Computed properties of LaLuIr4B4N2 (Cmmm)

This crystal was modelled from LaIr2B2N (I4/mmm; itself a constructed crystal) by replacing 50% of the La by Lu in an ordered pattern.

Our DFT code relaxed the cell in r2SCAN, with our DFT code's soft PAW datasets, plane waves to 500 eV, Gaussian smearing of 0.1 eV. A copy was also relaxed with the hybrid HSE06 (our DFT code).

Computing times, on virtual CPUs of a shared AMD EPYC server
Method | k-points | One run
r2SCAN (our DFT code) | 6×6×6 | 69 s on 1 CPU
r2SCAN (VASP) | 6×6×6 | not given
r2SCAN+rVV10 (VASP) | 6×6×6 | not given
r2SCAN-L (VASP) | 6×6×6 | not given
HSE06 (our DFT code) | 6×6×6 | 63 s on 6 CPUs
HISS (our DFT code) | 6×6×6 | 64 s on 6 CPUs
One run is the wall time to compute the 12-atom cell from scratch, at fixed geometry with those k-points, plus any analysis of its bands, orbitals and charges, which differs between methods.

A machine-learned potential finds that this structure, once disturbed, distorts and gains at least 6 meV per atom. HSE06 tends to make a metal's bands too wide and its moments too large, so a GGA is often nearer to measurement. The density of states is a broadened average over interpolated bands, and can be 20% or more from the value at the Fermi level itself.

Property | Method and value
Formation energy (eV/atom) | r2SCAN gives −0.990, HSE06 gives −1.005
Volume per atom (Å³) | r2SCAN gives 12.44, HSE06 gives 12.32
Bulk modulus (GPa) | HSE06 gives 255
Density of states within 0.4 eV of E_F (states/eV per atom) | r2SCAN gives 0.17, HSE06 gives 0.11

It has no band gap in r2SCAN. It has none in HSE06 or HISS either.

At 0 K, r2SCAN finds it unstable, with imaginary vibration at the zone centre (down to 151i cm⁻¹).

The crystal is orthorhombic (Cmmm). Its primitive cell in JSON:
{"lattice_angstrom": [[3.8485, 3.8485, 0.0], [3.8509, -3.8509, 0.0], [-1.9243, -1.9243, -5.0366]], "species": ["B", "B", "B", "B", "N", "N", "Lu", "La", "Ir", "Ir", "Ir", "Ir"], "fractional": [[0.1461, 0.5, 0.2921], [0.6454, 0.0, 0.2907], [0.3546, 0.0, 0.7093], [0.8539, 0.5, 0.7079], [0.0, 0.5, 0.0], [0.5, 0.0, 0.0], [0.0, 0.0, 0.0], [0.5, 0.5, 0.0], [0.0, 0.7523, 0.5], [0.5, 0.2477, 0.5], [0.5, 0.7523, 0.5], [0.0, 0.2477, 0.5]]}